Relaxed crystal structures

Be15MoO16 (Cm), relaxed in r2SCAN:
{"group": "Cm", "cell": {"a": 8.809, "b": 11.086, "c": 6.525, "beta": 132.4}, "sites": [["Be", "2a", 0, 0, 0], ["Be", "2a", 0.0828, 0, 0.6709], ["Be", "2a", 0.5056, 0, 0.0313], ["Be", "4b", 0.075, 0.2475, 0.6599], ["Be", "4b", 0.2318, 0.1366, 0.4799], ["Be", "4b", 0.2531, 0.3745, 0.5019], ["Be", "4b", 0.3195, 0.1329, 0.1499], ["Be", "4b", 0.334, 0.3743, 0.1798], ["Be", "4b", 0.4905, 0.2498, 0.992], ["Mo", "2a", 0.554, 0, 0.6692], ["O", "2a", 0.1905, 0, 0.0014], ["O", "2a", 0.2906, 0, 0.6669], ["O", "2a", 0.7156, 0, 0.0897], ["O", "2a", 0.7876, 0, 0.6648], ["O", "4b", 0.0105, 0.1249, 0.1578], ["O", "4b", 0.0168, 0.3717, 0.1689], ["O", "4b", 0.1737, 0.2552, 0.9827], ["O", "4b", 0.2647, 0.2528, 0.6638], ["O", "4b", 0.3943, 0.1579, 0.4453], ["O", "4b", 0.4499, 0.3776, 0.5151]]}

Be15MoO16 (I-42m), relaxed in r2SCAN:
{"group": "I-42m", "cell": {"a": 7.824, "c": 7.687}, "sites": [["Mo", "2a", 0, 0, 0], ["Be", "2b", 0, 0, 0.5], ["Be", "4c", 0, 0.5, 0], ["Be", "8i", 0.2597, 0.2597, 1.002], ["Be", "16j", 0.2564, 0.0041, 0.2532], ["O", "8i", 0.1555, 0.1555, 0.1444], ["O", "8i", 0.3814, 0.3814, 0.1277], ["O", "16j", 0.3783, 0.124, 0.3788]]}

Be15MoO16 (I-43m), no spin, relaxed in r2SCAN:
{"group": "I-43m", "cell": {"a": 7.76}, "sites": [["Be", "6b", 0, 0.5, 0.5], ["Be", "24g", 0.2436, 0.2436, 0.4945], ["Mo", "2a", 0, 0, 0], ["O", "8c", 0.3492, 0.3492, 0.3492], ["O", "24g", 0.1203, 0.1203, 0.3735]]}

Be15RuO16 (Cm), relaxed in r2SCAN:
{"group": "Cm", "cell": {"a": 8.772, "b": 11.046, "c": 6.496, "beta": 132.44}, "sites": [["Be", "2a", 0, 0, 0], ["Be", "2a", 0.0854, 0, 0.6719], ["Be", "2a", 0.5083, 0, 0.0266], ["Be", "4b", 0.0792, 0.2465, 0.6612], ["Be", "4b", 0.2384, 0.1349, 0.4836], ["Be", "4b", 0.2527, 0.3752, 0.503], ["Be", "4b", 0.3237, 0.1323, 0.1509], ["Be", "4b", 0.3385, 0.3742, 0.1814], ["Be", "4b", 0.4946, 0.2494, 0.9936], ["Ru", "2a", 0.5505, 0, 0.6671], ["O", "2a", 0.1927, 0, 0.0023], ["O", "2a", 0.2911, 0, 0.6669], ["O", "2a", 0.7182, 0, 0.0832], ["O", "2a", 0.7848, 0, 0.6661], ["O", "4b", 0.0152, 0.1252, 0.16], ["O", "4b", 0.02, 0.3724, 0.1686], ["O", "4b", 0.1787, 0.2556, 0.9849], ["O", "4b", 0.2685, 0.2521, 0.6653], ["O", "4b", 0.4025, 0.1563, 0.4504], ["O", "4b", 0.4504, 0.378, 0.515]]}

Be15FeO16 (Cm), relaxed in r2SCAN:
{"group": "Cm", "cell": {"a": 8.85, "b": 10.914, "c": 6.478, "beta": 132.93}, "sites": [["Be", "2a", 0, 0, 0], ["Be", "2a", 0.0793, 0, 0.6669], ["Be", "2a", 0.4945, 0, 0.0108], ["Be", "4b", 0.0727, 0.2484, 0.6595], ["Be", "4b", 0.2341, 0.1297, 0.4896], ["Be", "4b", 0.249, 0.3744, 0.4991], ["Be", "4b", 0.3203, 0.1302, 0.1542], ["Be", "4b", 0.3298, 0.3742, 0.1741], ["Be", "4b", 0.4895, 0.25, 0.9942], ["Fe", "2a", 0.5697, 0, 0.6664], ["O", "2a", 0.1884, 0, 0.002], ["O", "2a", 0.2713, 0, 0.6652], ["O", "2a", 0.6984, 0, 0.0505], ["O", "2a", 0.7897, 0, 0.6658], ["O", "4b", 0.0098, 0.1246, 0.159], ["O", "4b", 0.0144, 0.373, 0.1674], ["O", "4b", 0.1747, 0.2538, 0.9874], ["O", "4b", 0.2623, 0.2521, 0.6639], ["O", "4b", 0.4042, 0.1432, 0.4651], ["O", "4b", 0.4398, 0.3753, 0.5043]]}

Be15FeO16 (Cm), relaxed in PBE0:
{"group": "Cm", "cell": {"a": 8.834, "b": 10.902, "c": 6.468, "beta": 132.93}, "sites": [["Be", "2a", 0, 0, 0], ["Be", "2a", 0.0795, 0, 0.6674], ["Be", "2a", 0.4943, 0, 0.0115], ["Be", "4b", 0.072, 0.2483, 0.6593], ["Be", "4b", 0.2334, 0.1299, 0.4895], ["Be", "4b", 0.2491, 0.3745, 0.4992], ["Be", "4b", 0.3197, 0.1306, 0.1544], ["Be", "4b", 0.3295, 0.3745, 0.1746], ["Be", "4b", 0.4891, 0.25, 0.9943], ["Fe", "2a", 0.5693, 0, 0.6656], ["O", "2a", 0.1887, 0, 0.0027], ["O", "2a", 0.2712, 0, 0.6653], ["O", "2a", 0.698, 0, 0.0509], ["O", "2a", 0.7899, 0, 0.6658], ["O", "4b", 0.0093, 0.1246, 0.1588], ["O", "4b", 0.0141, 0.3729, 0.1678], ["O", "4b", 0.1743, 0.2539, 0.9874], ["O", "4b", 0.2619, 0.2522, 0.6641], ["O", "4b", 0.4037, 0.1436, 0.4652], ["O", "4b", 0.4399, 0.3755, 0.5048]]}

Be15CrO16 (Cm), relaxed in r2SCAN:
{"group": "Cm", "cell": {"a": 8.753, "b": 11.004, "c": 6.476, "beta": 132.49}, "sites": [["Be", "2a", 0, 0, 0], ["Be", "2a", 0.0853, 0, 0.6708], ["Be", "2a", 0.5073, 0, 0.0238], ["Be", "4b", 0.0785, 0.2473, 0.6618], ["Be", "4b", 0.2392, 0.1338, 0.4855], ["Be", "4b", 0.2522, 0.3751, 0.5023], ["Be", "4b", 0.3244, 0.1314, 0.1543], ["Be", "4b", 0.3363, 0.3747, 0.1786], ["Be", "4b", 0.4948, 0.2496, 0.9949], ["Cr", "2a", 0.5563, 0, 0.6671], ["O", "2a", 0.1916, 0, 0.001], ["O", "2a", 0.2928, 0, 0.6669], ["O", "2a", 0.7126, 0, 0.0689], ["O", "2a", 0.7807, 0, 0.6661], ["O", "4b", 0.0157, 0.1251, 0.1608], ["O", "4b", 0.02, 0.3727, 0.1688], ["O", "4b", 0.1797, 0.2547, 0.9875], ["O", "4b", 0.2684, 0.2519, 0.6655], ["O", "4b", 0.4081, 0.1506, 0.4592], ["O", "4b", 0.4485, 0.3777, 0.5127]]}

Be15CoO16 (Cm), relaxed in r2SCAN:
{"group": "Cm", "cell": {"a": 8.844, "b": 10.914, "c": 6.472, "beta": 133.1}, "sites": [["Be", "2a", 0, 0, 0], ["Be", "2a", 0.0723, 0, 0.6576], ["Be", "2a", 0.4852, 0, 0.9899], ["Be", "4b", 0.0719, 0.2479, 0.6514], ["Be", "4b", 0.2339, 0.1258, 0.4882], ["Be", "4b", 0.2403, 0.371, 0.4814], ["Be", "4b", 0.32, 0.1298, 0.147], ["Be", "4b", 0.3281, 0.3747, 0.1629], ["Be", "4b", 0.4895, 0.2499, 0.9852], ["Co", "2a", 0.5767, 0, 0.6536], ["O", "2a", 0.2993, 0, 0.9936], ["O", "2a", 0.3604, 0, 0.6539], ["O", "2a", 0.8342, 0, 0.0351], ["O", "2a", 0.8789, 0, 0.6555], ["O", "4b", 0.0472, 0.3574, 0.4613], ["O", "4b", 0.0491, 0.1244, 0.4942], ["O", "4b", 0.1336, 0.3755, 0.1496], ["O", "4b", 0.1376, 0.127, 0.1576], ["O", "4b", 0.2983, 0.2532, 0.98], ["O", "4b", 0.386, 0.2481, 0.6544]]}

Be15VO16 (P1), relaxed in r2SCAN:
{"group": "P1", "cell": {"a": 6.499, "b": 7.022, "c": 6.5, "alpha": 115.31, "beta": 85.01, "gamma": 65.28}, "sites": [["V", "1a", 0.8233, 0.2586, 0.0224], ["Be", "1a", 0.7055, 0.2498, 0.46], ["Be", "1a", 0.2916, 0.2515, 0.5476], ["Be", "1a", 0.2281, 0.249, 0.9669], ["Be", "1a", 0.4046, 0.5118, 0.9148], ["Be", "1a", 0.3331, 0.4997, 0.3384], ["Be", "1a", 0.9275, 0.5006, 0.4252], ["Be", "1a", 0.82, 0.5182, 0.8317], ["Be", "1a", 0.0409, 0.7491, 0.7887], ["Be", "1a", 0.9583, 0.7487, 0.2043], ["Be", "1a", 0.5352, 0.7576, 0.2917], ["Be", "1a", 0.4572, 0.7512, 0.7055], ["Be", "1a", 0.6682, -0.0109, 0.6551], ["Be", "1a", 0.5823, 0.0029, 0.0897], ["Be", "1a", 0.1771, -0.0031, 0.1723], ["Be", "1a", 0.0866, -0.014, 0.5679], ["O", "1a", 0.5884, 0.2523, 0.2469], ["O", "1a", 0.5163, 0.2493, 0.6516], ["O", "1a", 0.0857, 0.2524, 0.751], ["O", "1a", 0.0713, 0.2462, 0.1728], ["O", "1a", 0.229, 0.5055, 0.1084], ["O", "1a", 0.1471, 0.4983, 0.5334], ["O", "1a", 0.7282, 0.5003, 0.6], ["O", "1a", 0.6068, 0.5492, 0.0141], ["O", "1a", 0.8518, 0.7555, 0.9817], ["O", "1a", 0.7712, 0.7362, 0.3825], ["O", "1a", 0.3557, 0.748, 0.4777], ["O", "1a", 0.26, 0.7597, 0.8941], ["O", "1a", 0.4854, -0.0051, 0.8526], ["O", "1a", 0.3944, 0.0042, 0.2865], ["O", "1a", 0.9776, 0, 0.3518], ["O", "1a", 0.9055, -0.0426, 0.723]]}

Be15NiO16 (P1), relaxed in r2SCAN:
{"group": "P1", "cell": {"a": 6.476, "b": 7.002, "c": 6.473, "alpha": 115.01, "beta": 85.64, "gamma": 64.47}, "sites": [["Ni", "1a", 0.8149, 0.2407, 0.028], ["Be", "1a", 0.705, 0.2506, 0.4628], ["Be", "1a", 0.292, 0.249, 0.5456], ["Be", "1a", 0.2203, 0.2513, 0.9639], ["Be", "1a", 0.4103, 0.5077, 0.9171], ["Be", "1a", 0.3311, 0.5, 0.338], ["Be", "1a", 0.9215, 0.5032, 0.4243], ["Be", "1a", 0.8286, 0.5077, 0.832], ["Be", "1a", 0.0429, 0.7445, 0.7874], ["Be", "1a", 0.9581, 0.7499, 0.2063], ["Be", "1a", 0.5406, 0.7507, 0.2913], ["Be", "1a", 0.4576, 0.7506, 0.707], ["Be", "1a", 0.666, -0.0089, 0.6569], ["Be", "1a", 0.5809, -0.001, 0.0877], ["Be", "1a", 0.1742, -0.0002, 0.1724], ["Be", "1a", 0.0872, -0.0104, 0.5707], ["O", "1a", 0.5873, 0.2489, 0.2466], ["O", "1a", 0.5168, 0.2506, 0.6526], ["O", "1a", 0.096, 0.2484, 0.74], ["O", "1a", 0.0555, 0.2546, 0.1701], ["O", "1a", 0.2297, 0.5042, 0.1077], ["O", "1a", 0.1462, 0.4983, 0.5306], ["O", "1a", 0.7276, 0.4998, 0.6035], ["O", "1a", 0.6237, 0.53, 0.0181], ["O", "1a", 0.8534, 0.7519, 0.9806], ["O", "1a", 0.7695, 0.7435, 0.3889], ["O", "1a", 0.3561, 0.7462, 0.478], ["O", "1a", 0.2624, 0.7587, 0.8971], ["O", "1a", 0.4824, -0.0038, 0.8541], ["O", "1a", 0.3949, 0.0001, 0.281], ["O", "1a", 0.9777, 0.0006, 0.3518], ["O", "1a", 0.9036, -0.0371, 0.7284]]}

CuBe15O16 (Cm), relaxed in r2SCAN:
{"group": "Cm", "cell": {"a": 8.789, "b": 10.932, "c": 6.46, "beta": 132.83}, "sites": [["Cu", "2a", 0, 0, 0], ["Be", "2a", 0.0718, 0, 0.6531], ["Be", "2a", 0.4886, 0, 0.9969], ["Be", "2a", 0.5701, 0, 0.6622], ["Be", "4b", 0.0782, 0.2499, 0.6699], ["Be", "4b", 0.2392, 0.3747, 0.4913], ["Be", "4b", 0.2475, 0.1298, 0.5083], ["Be", "4b", 0.3222, 0.3734, 0.1673], ["Be", "4b", 0.3318, 0.1298, 0.1742], ["Be", "4b", 0.4948, 0.248, 0.0032], ["O", "2a", 0.294, 0, 0.9992], ["O", "2a", 0.3824, 0, 0.6637], ["O", "2a", 0.7882, 0, 0.0001], ["O", "2a", 0.8686, 0, 0.6148], ["O", "4b", 0.0539, 0.1268, 0.4978], ["O", "4b", 0.0572, 0.3752, 0.5039], ["O", "4b", 0.1292, 0.3765, 0.1582], ["O", "4b", 0.1596, 0.1443, 0.1965], ["O", "4b", 0.3053, 0.2514, 0.0004], ["O", "4b", 0.3924, 0.2534, 0.6752]]}
